Relaxed structures from a DFT study of InCl3 adsorbed on bare C54-TiSi2(001)

They can include metastable forms and reference structures, such as a clean host or a free molecule. Learned potentials proposed many of the starting structures, and made any amorphous part.

A slab (3 Cl, 1 In, 64 Si and 32 Ti atoms), relaxed in r2SCAN+rVV10 with the first 48 atoms held:
100
Lattice="12.5473 0 0 -1.763 12.492 0 0 0 27" pbc="T T F"
Si 4.962 0.254 5
Ti 2.242 0.781 5
Si 12.07 1.307 5
Si 9.447 1.816 5
Ti 6.727 2.342 5
Si 4.008 2.869 5
Si 1.384 3.377 5
Ti 11.212 3.904 5
Si 8.493 4.43 5
Si 5.869 4.939 5
Ti 3.15 5.465 5
Si 0.43 5.992 5
Si 10.354 6.5 5
Ti 7.635 7.027 5
Si 4.915 7.553 5
Si 2.292 8.062 5
Ti -0.428 8.588 5
Si 9.4 9.115 5
Si 6.776 9.623 5
Ti 4.057 10.15 5
Si 1.337 10.676 5
Si -1.286 11.184 5
Ti 8.542 11.711 5
Si 5.822 12.238 5
Ti 0 0 7.127
Si 9.828 0.527 7.127
Si 7.204 1.035 7.127
Ti 4.485 1.562 7.127
Si 1.765 2.088 7.127
Si 11.689 2.596 7.127
Ti 8.97 3.123 7.127
Si 6.25 3.65 7.127
Si 3.627 4.158 7.127
Ti 0.907 4.684 7.127
Si 10.735 5.211 7.127
Si 8.112 5.719 7.127
Ti 5.392 6.246 7.127
Si 2.673 6.773 7.127
Si 0.049 7.281 7.127
Ti 9.877 7.808 7.127
Si 7.157 8.334 7.127
Si 4.534 8.842 7.127
Ti 1.815 9.369 7.127
Si -0.905 9.896 7.127
Si 9.019 10.404 7.127
Ti 6.299 10.931 7.127
Si 3.58 11.457 7.127
Si 0.956 11.965 7.127
Si 8.067 2.058 9.243
Si 9.873 4.188 9.243
Ti 11.654 6.255 9.235
Si 6.288 7.333 9.242
Ti 8.088 9.369 9.238
Si 9.888 11.405 9.242
Ti 4.523 12.483 9.235
Si 3.556 0.547 9.282
Si 0.915 1.057 9.294
Si 5.417 2.557 9.338
Si -0.025 3.689 9.338
Si 4.477 5.189 9.295
Si 1.836 5.699 9.282
Si 8.932 6.82 9.285
Ti 3.603 7.816 9.3
Si 0.886 8.322 9.256
Si 10.819 8.806 9.282
Si 5.358 9.932 9.282
Si 2.744 10.416 9.256
Ti 0.026 10.921 9.3
Si 7.245 11.918 9.285
Ti 10.761 1.558 9.358
Ti 2.696 3.123 9.357
Ti 7.179 4.688 9.358
Si 10.235 3.095 11.347
Si 7.704 3.151 11.347
Si 6.688 6.251 11.342
Si 9.488 12.486 11.342
Ti 8.572 0.74 11.378
Ti 9.367 5.506 11.378
Si 4.113 6.395 11.383
Ti 1.391 7.024 11.392
Si 11.208 7.48 11.416
Si 8.548 8.158 11.436
Ti 5.781 8.635 11.404
Si 3.084 9.247 11.366
Si 0.545 9.49 11.366
Ti 10.395 10.103 11.404
Si 7.628 10.58 11.436
Si 4.969 11.258 11.416
Ti 2.238 11.713 11.393
Si -0.484 12.342 11.383
Si 5.862 1.162 11.455
Si 3.213 1.752 11.475
Si 2.179 4.493 11.477
Si -0.469 5.084 11.455
Ti 0.373 2.336 11.553
Ti 5.019 3.909 11.553
Cl -0.06 2.234 13.847
In 2.694 3.12 13.765
Cl 5.446 4.007 13.848
Cl 2.698 3.097 16.105

A slab (3 Cl, 1 In, 64 Si and 32 Ti atoms), relaxed in r2SCAN+rVV10 with the first 48 atoms held:
100
Lattice="12.5473 0 0 -1.763 12.492 0 0 0 27" pbc="T T F"
Si 4.962 0.254 5
Ti 2.242 0.781 5
Si 12.07 1.307 5
Si 9.447 1.816 5
Ti 6.727 2.342 5
Si 4.008 2.869 5
Si 1.384 3.377 5
Ti 11.212 3.904 5
Si 8.493 4.43 5
Si 5.869 4.939 5
Ti 3.15 5.465 5
Si 0.43 5.992 5
Si 10.354 6.5 5
Ti 7.635 7.027 5
Si 4.915 7.553 5
Si 2.292 8.062 5
Ti -0.428 8.588 5
Si 9.4 9.115 5
Si 6.776 9.623 5
Ti 4.057 10.15 5
Si 1.337 10.676 5
Si -1.286 11.184 5
Ti 8.542 11.711 5
Si 5.822 12.238 5
Ti 0 0 7.127
Si 9.828 0.527 7.127
Si 7.204 1.035 7.127
Ti 4.485 1.562 7.127
Si 1.765 2.088 7.127
Si 11.689 2.596 7.127
Ti 8.97 3.123 7.127
Si 6.25 3.65 7.127
Si 3.627 4.158 7.127
Ti 0.907 4.684 7.127
Si 10.735 5.211 7.127
Si 8.112 5.719 7.127
Ti 5.392 6.246 7.127
Si 2.673 6.773 7.127
Si 0.049 7.281 7.127
Ti 9.877 7.808 7.127
Si 7.157 8.334 7.127
Si 4.534 8.842 7.127
Ti 1.815 9.369 7.127
Si -0.905 9.896 7.127
Si 9.019 10.404 7.127
Ti 6.299 10.931 7.127
Si 3.58 11.457 7.127
Si 0.956 11.965 7.127
Si 8.066 2.054 9.25
Ti -0.881 6.25 9.247
Ti 8.086 9.367 9.242
Si 9.879 11.408 9.248
Ti 4.528 12.479 9.235
Si 3.557 0.531 9.252
Si 0.906 1.056 9.284
Ti 10.759 1.553 9.345
Si 5.418 2.551 9.319
Si -0.039 3.683 9.319
Si 9.878 4.184 9.258
Ti 7.182 4.681 9.347
Si 4.484 5.179 9.287
Si 1.84 5.72 9.268
Si 8.935 6.819 9.291
Si 6.297 7.317 9.256
Ti 3.603 7.811 9.311
Si 0.881 8.335 9.254
Si 10.817 8.803 9.288
Si 5.356 9.929 9.29
Si 2.745 10.423 9.258
Ti 0.022 10.925 9.297
Si 7.248 11.913 9.293
Ti 2.685 3.14 9.379
Si 3.292 1.689 11.349
Si 11.25 0.01 11.353
Ti 8.572 0.735 11.393
Si 5.892 1.168 11.445
Si 10.251 3.078 11.371
Si 7.73 3.173 11.354
Si -0.434 5.055 11.449
Ti 9.368 5.505 11.393
Si 6.672 6.214 11.368
Si 4.106 6.348 11.379
Ti 1.398 7.054 11.371
Si 11.22 7.466 11.431
Si 8.529 8.159 11.443
Ti 5.778 8.625 11.407
Si 3.087 9.263 11.372
Si 0.55 9.516 11.369
Ti 10.392 10.101 11.406
Si 4.955 11.265 11.433
Ti 2.242 11.723 11.4
Si -0.485 12.354 11.368
Ti 0.353 2.316 11.518
Ti 5.046 3.866 11.536
Si 2.169 4.568 11.535
Si 7.645 10.562 11.452
Cl 0.382 2.257 13.901
Cl 5.131 3.789 13.912
In 2.39 4.113 14.098
Cl 2.297 4.486 16.41

A slab (3 Cl, 1 In, 64 Si and 32 Ti atoms), relaxed in r2SCAN+rVV10 with the first 48 atoms held:
100
Lattice="12.5473 0 0 -1.763 12.492 0 0 0 27" pbc="T T F"
Si 4.962 0.254 5
Ti 2.242 0.781 5
Si 12.07 1.307 5
Si 9.447 1.816 5
Ti 6.727 2.342 5
Si 4.008 2.869 5
Si 1.384 3.377 5
Ti 11.212 3.904 5
Si 8.493 4.43 5
Si 5.869 4.939 5
Ti 3.15 5.465 5
Si 0.43 5.992 5
Si 10.354 6.5 5
Ti 7.635 7.027 5
Si 4.915 7.553 5
Si 2.292 8.062 5
Ti -0.428 8.588 5
Si 9.4 9.115 5
Si 6.776 9.623 5
Ti 4.057 10.15 5
Si 1.337 10.676 5
Si -1.286 11.184 5
Ti 8.542 11.711 5
Si 5.822 12.238 5
Ti 0 0 7.127
Si 9.828 0.527 7.127
Si 7.204 1.035 7.127
Ti 4.485 1.562 7.127
Si 1.765 2.088 7.127
Si 11.689 2.596 7.127
Ti 8.97 3.123 7.127
Si 6.25 3.65 7.127
Si 3.627 4.158 7.127
Ti 0.907 4.684 7.127
Si 10.735 5.211 7.127
Si 8.112 5.719 7.127
Ti 5.392 6.246 7.127
Si 2.673 6.773 7.127
Si 0.049 7.281 7.127
Ti 9.877 7.808 7.127
Si 7.157 8.334 7.127
Si 4.534 8.842 7.127
Ti 1.815 9.369 7.127
Si -0.905 9.896 7.127
Si 9.019 10.404 7.127
Ti 6.299 10.931 7.127
Si 3.58 11.457 7.127
Si 0.956 11.965 7.127
Si 0.922 1.053 9.248
Si 8.049 2.07 9.247
Ti 11.649 6.243 9.232
Si 6.289 7.346 9.239
Si 0.918 8.269 9.239
Ti 8.106 9.373 9.232
Ti 6.261 0.001 9.291
Ti 10.758 1.561 9.342
Ti 2.709 3.121 9.294
Si -0.035 3.705 9.281
Si 9.858 4.204 9.251
Si 4.464 5.21 9.284
Si 1.852 5.669 9.273
Si 8.926 6.823 9.277
Ti 3.604 7.807 9.265
Si 10.828 8.793 9.278
Si 5.355 9.945 9.273
Si 2.744 10.404 9.283
Si 9.896 11.412 9.251
Si 7.242 11.91 9.281
Si 3.55 0.563 9.398
Si 5.42 2.56 9.398
Ti 7.168 4.7 9.354
Ti 0.039 10.916 9.354
Si 6.672 6.268 11.334
Si 0.532 9.347 11.334
Ti 8.734 0.793 11.37
Ti 0.233 2.332 11.37
Si 10.215 3.129 11.392
Si 7.724 3.17 11.357
Si 2.055 4.391 11.419
Si -0.5 5.029 11.436
Ti 9.34 5.533 11.376
Si 4.122 6.477 11.37
Ti 1.404 6.95 11.399
Si 11.234 7.433 11.44
Si 8.52 8.182 11.44
Ti 5.802 8.665 11.399
Si 3.083 9.136 11.368
Ti 10.414 10.082 11.376
Si 7.706 10.585 11.436
Si 5.152 11.227 11.417
Si -0.514 12.447 11.358
Si 9.54 12.488 11.392
Ti 4.968 4.015 11.517
Ti 2.242 11.598 11.514
Si 6.158 1.09 11.614
Si 2.804 2.039 11.628
In 4.487 1.557 13.608
Cl 5.43 4.142 13.815
Cl 1.77 11.475 13.812
Cl 4.563 1.533 15.942

A slab (3 Cl, 1 In, 64 Si and 32 Ti atoms), relaxed in rev-vdW-DF2 with the first 48 atoms held:
100
Lattice="12.6175 0 0 -1.7729 12.5619 0 0 0 27.1512" pbc="T T F"
Si 4.99 0.255 5.028
Ti 2.255 0.785 5.028
Si 12.138 1.314 5.028
Si 9.5 1.826 5.028
Ti 6.765 2.355 5.028
Si 4.03 2.885 5.028
Si 1.392 3.396 5.028
Ti 11.275 3.926 5.028
Si 8.541 4.455 5.028
Si 5.902 4.967 5.028
Ti 3.168 5.496 5.028
Si 0.432 6.026 5.028
Si 10.412 6.536 5.028
Ti 7.678 7.066 5.028
Si 4.942 7.595 5.028
Si 2.305 8.107 5.028
Ti -0.43 8.636 5.028
Si 9.453 9.166 5.028
Si 6.814 9.677 5.028
Ti 4.08 10.207 5.028
Si 1.344 10.736 5.028
Si -1.293 11.247 5.028
Ti 8.59 11.777 5.028
Si 5.855 12.306 5.028
Ti 0 0 7.167
Si 9.883 0.53 7.167
Si 7.244 1.041 7.167
Ti 4.51 1.571 7.167
Si 1.775 2.1 7.167
Si 11.755 2.611 7.167
Ti 9.02 3.141 7.167
Si 6.285 3.67 7.167
Si 3.647 4.181 7.167
Ti 0.912 4.71 7.167
Si 10.795 5.24 7.167
Si 8.157 5.751 7.167
Ti 5.422 6.281 7.167
Si 2.688 6.811 7.167
Si 0.049 7.322 7.167
Ti 9.932 7.852 7.167
Si 7.197 8.381 7.167
Si 4.559 8.892 7.167
Ti 1.825 9.421 7.167
Si -0.91 9.951 7.167
Si 9.069 10.462 7.167
Ti 6.334 10.992 7.167
Si 3.6 11.521 7.167
Si 0.961 12.032 7.167
Si 3.585 0.548 9.329
Si 8.114 2.078 9.294
Si 9.925 4.203 9.294
Si 4.506 5.223 9.35
Si 1.837 5.734 9.328
Ti 11.721 6.288 9.289
Si 8.99 6.851 9.329
Si 6.319 7.366 9.295
Ti 3.624 7.86 9.344
Si 0.897 8.377 9.313
Si 10.873 8.858 9.33
Ti 8.133 9.422 9.3
Si 5.394 9.986 9.33
Si 2.753 10.466 9.313
Ti 0.025 10.983 9.344
Si 9.949 11.478 9.295
Si 7.276 11.992 9.329
Ti 4.546 12.555 9.289
Si 0.917 1.058 9.351
Ti 10.821 1.567 9.402
Si 5.439 2.576 9.386
Ti 2.711 3.14 9.408
Si -0.016 3.705 9.386
Ti 7.219 4.715 9.403
Si 11.307 0.011 11.408
Ti 8.607 0.752 11.428
Si 10.297 3.093 11.412
Si 7.744 3.188 11.412
Ti 9.432 5.528 11.427
Si 6.733 6.271 11.409
Ti 1.388 7.065 11.445
Si 3.107 9.271 11.439
Si 0.541 9.572 11.439
Ti 2.26 11.777 11.445
Si 5.889 1.186 11.519
Si 3.239 1.756 11.53
Si 2.181 4.524 11.528
Si -0.468 5.094 11.518
Si 4.125 6.451 11.454
Si 11.272 7.533 11.48
Si 8.631 8.165 11.489
Ti 5.82 8.677 11.453
Ti 10.447 10.167 11.453
Si 7.636 10.679 11.489
Si 4.993 11.312 11.481
Si -0.476 12.391 11.455
Ti 0.374 2.344 11.601
Ti 5.048 3.939 11.601
Cl -0.102 2.236 13.882
In 2.717 3.144 13.869
Cl 5.542 4.053 13.877
Cl 2.715 3.176 16.238

A slab (3 Cl, 1 In, 64 Si and 32 Ti atoms), relaxed in vdW-DF2 with the first 48 atoms held:
100
Lattice="12.8861 0 0 -1.8106 12.8293 0 0 0 27.729" pbc="T T F"
Si 5.096 0.261 5.135
Ti 2.303 0.802 5.135
Si 12.396 1.342 5.135
Si 9.702 1.865 5.135
Ti 6.909 2.405 5.135
Si 4.116 2.946 5.135
Si 1.421 3.468 5.135
Ti 11.515 4.009 5.135
Si 8.722 4.55 5.135
Si 6.028 5.072 5.135
Ti 3.235 5.613 5.135
Si 0.442 6.154 5.135
Si 10.634 6.676 5.135
Ti 7.841 7.217 5.135
Si 5.048 7.757 5.135
Si 2.354 8.28 5.135
Ti -0.44 8.82 5.135
Si 9.654 9.361 5.135
Si 6.959 9.883 5.135
Ti 4.166 10.424 5.135
Si 1.373 10.964 5.135
Si -1.321 11.486 5.135
Ti 8.773 12.027 5.135
Si 5.979 12.568 5.135
Ti 0 0 7.319
Si 10.093 0.541 7.319
Si 7.399 1.063 7.319
Ti 4.606 1.604 7.319
Si 1.813 2.144 7.319
Si 12.005 2.666 7.319
Ti 9.212 3.207 7.319
Si 6.419 3.749 7.319
Si 3.725 4.27 7.319
Ti 0.931 4.811 7.319
Si 11.025 5.352 7.319
Si 8.331 5.873 7.319
Ti 5.538 6.415 7.319
Si 2.745 6.956 7.319
Si 0.05 7.478 7.319
Ti 10.144 8.019 7.319
Si 7.35 8.559 7.319
Si 4.656 9.081 7.319
Ti 1.864 9.622 7.319
Si -0.929 10.163 7.319
Si 9.262 10.685 7.319
Ti 6.469 11.226 7.319
Si 3.677 11.766 7.319
Si 0.982 12.288 7.319
Si 7.299 12.311 9.443
Si 3.647 0.583 9.54
Si 8.26 2.191 9.459
Si 5.493 2.69 9.522
Ti 2.722 3.247 9.526
Si -0.088 3.703 9.49
Si 10.233 4.226 9.53
Si 1.955 5.897 9.491
Si 9.201 6.982 9.527
Si 6.524 7.488 9.506
Ti 3.722 8.013 9.54
Si 0.957 8.598 9.498
Si 11.102 9.014 9.475
Si 2.808 10.724 9.51
Ti 0.027 11.238 9.525
Si 10.235 11.713 9.464
Ti 4.627 12.813 9.493
Si 0.895 1.054 9.565
Ti 11.037 1.585 9.55
Ti 7.378 4.824 9.564
Si 4.568 5.296 9.57
Ti -0.848 6.359 9.592
Ti 8.33 9.613 9.61
Si 5.549 10.198 9.555
Si 1.036 4.761 11.434
Si 8.776 12.141 11.37
Ti 8.551 0.827 11.582
Si 5.853 1.387 11.57
Si 3.218 1.831 11.636
Si 7.946 3.331 11.631
Ti 9.682 5.542 11.632
Si 3.288 9.589 11.621
Si 0.677 9.827 11.619
Ti 10.692 10.38 11.624
Si 10.431 2.981 11.677
Si 6.669 6.31 11.656
Si 4.064 6.404 11.693
Ti 1.48 7.322 11.659
Si 11.687 7.997 11.695
Ti 5.948 8.804 11.656
Si 5.223 11.399 11.71
Si -0.688 12.624 11.665
Ti 0.388 2.327 11.812
Ti 5.194 3.956 11.847
Si 9.091 8.068 11.789
Ti 2.305 12.084 11.791
Si 8.115 10.059 12.517
Si -0.742 5.891 12.605
Cl 0.065 2.318 14.167
Cl 5.225 4 14.232
Cl 2.312 11.997 14.197
In 3.057 1.921 14.985

A slab (3 Cl, 1 In, 64 Si and 32 Ti atoms), relaxed in optB88-vdW with the first 48 atoms held:
100
Lattice="12.6778 0 0 -1.7814 12.6219 0 0 0 27.2808" pbc="T T F"
Si 5.014 0.257 5.052
Ti 2.265 0.789 5.052
Si 12.195 1.321 5.052
Si 9.545 1.835 5.052
Ti 6.797 2.366 5.052
Si 4.05 2.899 5.052
Si 1.398 3.412 5.052
Ti 11.329 3.945 5.052
Si 8.581 4.476 5.052
Si 5.93 4.99 5.052
Ti 3.183 5.522 5.052
Si 0.434 6.054 5.052
Si 10.462 6.568 5.052
Ti 7.714 7.1 5.052
Si 4.966 7.632 5.052
Si 2.316 8.146 5.052
Ti -0.433 8.677 5.052
Si 9.498 9.21 5.052
Si 6.847 9.723 5.052
Ti 4.099 10.256 5.052
Si 1.351 10.787 5.052
Si -1.299 11.3 5.052
Ti 8.631 11.833 5.052
Si 5.883 12.365 5.052
Ti 0 0 7.201
Si 9.93 0.532 7.201
Si 7.279 1.046 7.201
Ti 4.532 1.578 7.201
Si 1.783 2.11 7.201
Si 11.811 2.623 7.201
Ti 9.063 3.156 7.201
Si 6.315 3.688 7.201
Si 3.665 4.201 7.201
Ti 0.916 4.733 7.201
Si 10.847 5.265 7.201
Si 8.196 5.779 7.201
Ti 5.448 6.311 7.201
Si 2.701 6.843 7.201
Si 0.049 7.357 7.201
Ti 9.98 7.889 7.201
Si 7.231 8.421 7.201
Si 4.581 8.934 7.201
Ti 1.834 9.466 7.201
Si -0.914 9.999 7.201
Si 9.113 10.512 7.201
Ti 6.364 11.045 7.201
Si 3.617 11.576 7.201
Si 0.966 12.089 7.201
Si 8.154 2.09 9.333
Si 9.972 4.222 9.333
Ti 11.777 6.319 9.32
Si 6.346 7.4 9.334
Si 0.905 8.414 9.349
Ti 8.172 9.467 9.333
Si 2.762 10.519 9.349
Si 9.998 11.534 9.335
Ti 4.567 12.614 9.32
Si 3.598 0.561 9.369
Si 0.913 1.072 9.386
Si 5.465 2.58 9.432
Si -0.018 3.731 9.432
Ti 7.255 4.738 9.45
Si 4.535 5.239 9.386
Si 1.85 5.75 9.37
Si 9.034 6.89 9.371
Ti 3.644 7.896 9.4
Si 10.925 8.891 9.372
Si 5.42 10.042 9.371
Ti 0.023 11.037 9.4
Si 7.31 12.044 9.371
Ti 10.87 1.573 9.45
Ti 2.724 3.156 9.457
Ti 8.653 0.754 11.463
Si 10.332 3.119 11.459
Si 7.79 3.191 11.46
Ti 9.474 5.557 11.463
Si 6.774 6.327 11.46
Si 4.162 6.436 11.493
Ti 1.409 7.093 11.475
Si 11.335 7.545 11.54
Si 8.674 8.224 11.544
Ti 5.834 8.724 11.482
Si 3.108 9.349 11.485
Si 0.558 9.583 11.485
Ti 10.51 10.209 11.483
Si 7.671 10.71 11.543
Si 5.01 11.387 11.54
Ti 2.259 11.839 11.473
Si -0.497 12.498 11.494
Si 9.572 12.607 11.461
Si 5.929 1.156 11.579
Si 3.278 1.771 11.59
Ti 0.346 2.353 11.64
Ti 5.101 3.958 11.64
Si 2.171 4.54 11.593
Si -0.48 5.154 11.578
Cl -0.112 2.269 13.932
In 2.727 3.147 13.942
Cl 5.557 4.065 13.932
Cl 2.742 3.097 16.32

The free adsorbate (3 Cl and 1 In atoms), relaxed in optB88-vdW:
4
pbc="F F F"
In 0 0 -0.001
Cl 0.508 -2.26 0.144
Cl -2.078 0.674 -0.782
Cl 1.57 1.585 0.638

A slab (3 Cl, 1 In, 64 Si and 32 Ti atoms), relaxed in rev-vdW-DF2 with the first 48 atoms held:
100
Lattice="12.6175 0 0 -1.7729 12.5619 0 0 0 27.1512" pbc="T T F"
Si 4.99 0.255 5.028
Ti 2.255 0.785 5.028
Si 12.138 1.314 5.028
Si 9.5 1.826 5.028
Ti 6.765 2.355 5.028
Si 4.03 2.885 5.028
Si 1.392 3.396 5.028
Ti 11.275 3.926 5.028
Si 8.541 4.455 5.028
Si 5.902 4.967 5.028
Ti 3.168 5.496 5.028
Si 0.432 6.026 5.028
Si 10.412 6.536 5.028
Ti 7.678 7.066 5.028
Si 4.942 7.595 5.028
Si 2.305 8.107 5.028
Ti -0.43 8.636 5.028
Si 9.453 9.166 5.028
Si 6.814 9.677 5.028
Ti 4.08 10.207 5.028
Si 1.344 10.736 5.028
Si -1.293 11.247 5.028
Ti 8.59 11.777 5.028
Si 5.855 12.306 5.028
Ti 0 0 7.167
Si 9.883 0.53 7.167
Si 7.244 1.041 7.167
Ti 4.51 1.571 7.167
Si 1.775 2.1 7.167
Si 11.755 2.611 7.167
Ti 9.02 3.141 7.167
Si 6.285 3.67 7.167
Si 3.647 4.181 7.167
Ti 0.912 4.71 7.167
Si 10.795 5.24 7.167
Si 8.157 5.751 7.167
Ti 5.422 6.281 7.167
Si 2.688 6.811 7.167
Si 0.049 7.322 7.167
Ti 9.932 7.852 7.167
Si 7.197 8.381 7.167
Si 4.559 8.892 7.167
Ti 1.825 9.421 7.167
Si -0.91 9.951 7.167
Si 9.069 10.462 7.167
Ti 6.334 10.992 7.167
Si 3.6 11.521 7.167
Si 0.961 12.032 7.167
Si 3.573 0.557 9.326
Si 0.914 1.06 9.348
Si 8.104 2.074 9.294
Ti 2.711 3.137 9.318
Si 9.931 4.196 9.297
Si 4.508 5.203 9.331
Ti 11.715 6.288 9.312
Si 8.994 6.861 9.326
Si 6.315 7.353 9.297
Si 10.88 8.873 9.32
Ti 8.124 9.427 9.3
Si 5.389 9.992 9.328
Si 2.729 10.484 9.308
Ti 0.028 10.986 9.339
Si 9.939 11.49 9.3
Si 7.277 11.995 9.331
Ti 4.543 12.559 9.295
Ti 10.809 1.572 9.396
Si 5.436 2.582 9.381
Si -0.012 3.676 9.358
Ti 7.229 4.712 9.401
Si 1.841 5.742 9.376
Ti 3.63 7.85 9.367
Si 0.911 8.35 9.353
Si 11.323 0.053 11.413
Ti 8.606 0.751 11.432
Si 3.224 1.814 11.446
Si 10.275 3.082 11.424
Si 7.712 3.181 11.415
Si -0.424 4.962 11.448
Ti 9.436 5.536 11.416
Si 6.76 6.265 11.424
Si 4.173 6.4 11.416
Si 11.208 7.623 11.446
Ti 5.822 8.674 11.436
Si 3.118 9.34 11.421
Si -0.471 12.375 11.447
Si 5.875 1.18 11.526
Si 2.257 4.398 11.507
Si 8.597 8.198 11.509
Si 0.53 9.585 11.455
Ti 10.442 10.188 11.456
Si 7.662 10.659 11.507
Si 5.002 11.315 11.498
Ti 2.238 11.796 11.458
Ti 0.432 2.366 11.614
Ti 5.002 3.902 11.621
Ti 1.379 7.027 11.636
Cl 0.091 2.238 13.919
Cl 5.371 3.984 13.92
Cl 1.544 7.098 13.955
In 2.349 4.2 14.445

A slab (3 Cl, 1 In, 64 Si and 32 Ti atoms), relaxed in vdW-DF2 with the first 48 atoms held:
100
Lattice="12.8861 0 0 -1.8106 12.8293 0 0 0 27.729" pbc="T T F"
Si 5.096 0.261 5.135
Ti 2.303 0.802 5.135
Si 12.396 1.342 5.135
Si 9.702 1.865 5.135
Ti 6.909 2.405 5.135
Si 4.116 2.946 5.135
Si 1.421 3.468 5.135
Ti 11.515 4.009 5.135
Si 8.722 4.55 5.135
Si 6.028 5.072 5.135
Ti 3.235 5.613 5.135
Si 0.442 6.154 5.135
Si 10.634 6.676 5.135
Ti 7.841 7.217 5.135
Si 5.048 7.757 5.135
Si 2.354 8.28 5.135
Ti -0.44 8.82 5.135
Si 9.654 9.361 5.135
Si 6.959 9.883 5.135
Ti 4.166 10.424 5.135
Si 1.373 10.964 5.135
Si -1.321 11.486 5.135
Ti 8.773 12.027 5.135
Si 5.979 12.568 5.135
Ti 0 0 7.319
Si 10.093 0.541 7.319
Si 7.399 1.063 7.319
Ti 4.606 1.604 7.319
Si 1.813 2.144 7.319
Si 12.005 2.666 7.319
Ti 9.212 3.207 7.319
Si 6.419 3.749 7.319
Si 3.725 4.27 7.319
Ti 0.931 4.811 7.319
Si 11.025 5.352 7.319
Si 8.331 5.873 7.319
Ti 5.538 6.415 7.319
Si 2.745 6.956 7.319
Si 0.05 7.478 7.319
Ti 10.144 8.019 7.319
Si 7.35 8.559 7.319
Si 4.656 9.081 7.319
Ti 1.864 9.622 7.319
Si -0.929 10.163 7.319
Si 9.262 10.685 7.319
Ti 6.469 11.226 7.319
Si 3.677 11.766 7.319
Si 0.982 12.288 7.319
Si 3.689 0.544 9.48
Ti 11.039 1.607 9.542
Si 8.208 2.191 9.48
Si 5.525 2.661 9.525
Ti 2.765 3.196 9.544
Si 0.032 3.735 9.527
Si 10.16 4.209 9.473
Si 4.61 5.3 9.498
Ti -0.906 6.412 9.471
Si 9.211 7.006 9.48
Si 6.49 7.488 9.502
Si 0.97 8.531 9.532
Si 11.114 9.036 9.497
Si 5.54 10.229 9.549
Si 2.805 10.66 9.472
Ti 0.019 11.225 9.519
Si 10.225 11.722 9.495
Si 7.302 12.335 9.466
Si 0.889 1.062 9.606
Ti 7.387 4.836 9.555
Si 1.879 5.885 9.558
Ti 3.745 7.973 9.564
Ti 8.308 9.638 9.61
Ti 4.633 12.818 9.553
Si 8.744 12.092 11.405
Ti 9.738 5.594 11.543
Ti 8.553 0.873 11.614
Si 3.236 1.616 11.591
Si 10.525 3.047 11.638
Si 8.009 3.412 11.649
Si -0.456 5.002 11.594
Si 11.624 7.812 11.635
Ti 5.908 8.806 11.628
Si 3.157 9.509 11.604
Si 0.615 9.78 11.637
Ti 2.232 11.976 11.605
Ti 5.103 3.935 11.742
Si 2.254 4.66 11.685
Si 4.425 6.434 11.658
Si 7.024 6.395 11.673
Ti 10.745 10.386 11.667
Si -0.655 12.676 11.707
Ti 0.539 2.513 11.843
Ti 1.384 7.213 11.846
Si 9.17 8.1 11.764
Si 5.018 11.293 11.878
Si 6.049 0.639 12.201
Si 8.111 10.027 12.532
Cl 5.248 3.738 14.121
Cl 0.251 2.357 14.205
Cl 1.539 7.365 14.23
In 2.345 4.478 14.991

A slab (3 Cl, 1 In, 64 Si and 32 Ti atoms), relaxed in optB88-vdW with the first 48 atoms held:
100
Lattice="12.6778 0 0 -1.7814 12.6219 0 0 0 27.2808" pbc="T T F"
Si 5.014 0.257 5.052
Ti 2.265 0.789 5.052
Si 12.195 1.321 5.052
Si 9.545 1.835 5.052
Ti 6.797 2.366 5.052
Si 4.05 2.899 5.052
Si 1.398 3.412 5.052
Ti 11.329 3.945 5.052
Si 8.581 4.476 5.052
Si 5.93 4.99 5.052
Ti 3.183 5.522 5.052
Si 0.434 6.054 5.052
Si 10.462 6.568 5.052
Ti 7.714 7.1 5.052
Si 4.966 7.632 5.052
Si 2.316 8.146 5.052
Ti -0.433 8.677 5.052
Si 9.498 9.21 5.052
Si 6.847 9.723 5.052
Ti 4.099 10.256 5.052
Si 1.351 10.787 5.052
Si -1.299 11.3 5.052
Ti 8.631 11.833 5.052
Si 5.883 12.365 5.052
Ti 0 0 7.201
Si 9.93 0.532 7.201
Si 7.279 1.046 7.201
Ti 4.532 1.578 7.201
Si 1.783 2.11 7.201
Si 11.811 2.623 7.201
Ti 9.063 3.156 7.201
Si 6.315 3.688 7.201
Si 3.665 4.201 7.201
Ti 0.916 4.733 7.201
Si 10.847 5.265 7.201
Si 8.196 5.779 7.201
Ti 5.448 6.311 7.201
Si 2.701 6.843 7.201
Si 0.049 7.357 7.201
Ti 9.98 7.889 7.201
Si 7.231 8.421 7.201
Si 4.581 8.934 7.201
Ti 1.834 9.466 7.201
Si -0.914 9.999 7.201
Si 9.113 10.512 7.201
Ti 6.364 11.045 7.201
Si 3.617 11.576 7.201
Si 0.966 12.089 7.201
Si 8.143 2.083 9.334
Si 9.972 4.215 9.338
Si 6.339 7.39 9.338
Ti 8.161 9.475 9.33
Si 2.737 10.533 9.348
Si 9.987 11.551 9.337
Ti 4.564 12.618 9.328
Si 3.588 0.571 9.37
Si 0.914 1.075 9.384
Ti 10.854 1.584 9.445
Si 5.461 2.587 9.43
Ti 2.725 3.15 9.35
Si -0.015 3.693 9.397
Ti 7.264 4.736 9.449
Si 4.533 5.227 9.371
Si 1.853 5.758 9.421
Ti 11.768 6.32 9.356
Si 9.036 6.903 9.364
Ti 3.647 7.885 9.419
Si 0.92 8.378 9.389
Si 10.93 8.914 9.357
Si 5.415 10.047 9.369
Ti 0.028 11.038 9.394
Si 7.309 12.045 9.375
Ti 9.465 5.571 11.445
Si 11.369 0.038 11.461
Ti 8.651 0.749 11.467
Si 3.245 1.838 11.499
Si 10.305 3.119 11.479
Si 7.743 3.176 11.464
Si -0.415 4.971 11.483
Si 6.795 6.318 11.476
Si 4.211 6.415 11.464
Si 11.224 7.672 11.489
Ti 5.844 8.724 11.47
Si 3.141 9.41 11.473
Si 0.553 9.582 11.492
Ti 10.506 10.243 11.486
Ti 2.231 11.855 11.489
Si -0.495 12.475 11.483
Si 5.911 1.138 11.597
Si 2.276 4.389 11.559
Si 8.622 8.278 11.578
Si 7.729 10.669 11.579
Si 5.014 11.385 11.558
Ti 0.425 2.385 11.66
Ti 5.025 3.92 11.669
Ti 1.391 7.045 11.675
Cl 0.083 2.259 13.972
Cl 5.395 3.988 13.976
Cl 1.548 7.11 14.002
In 2.381 4.212 14.515
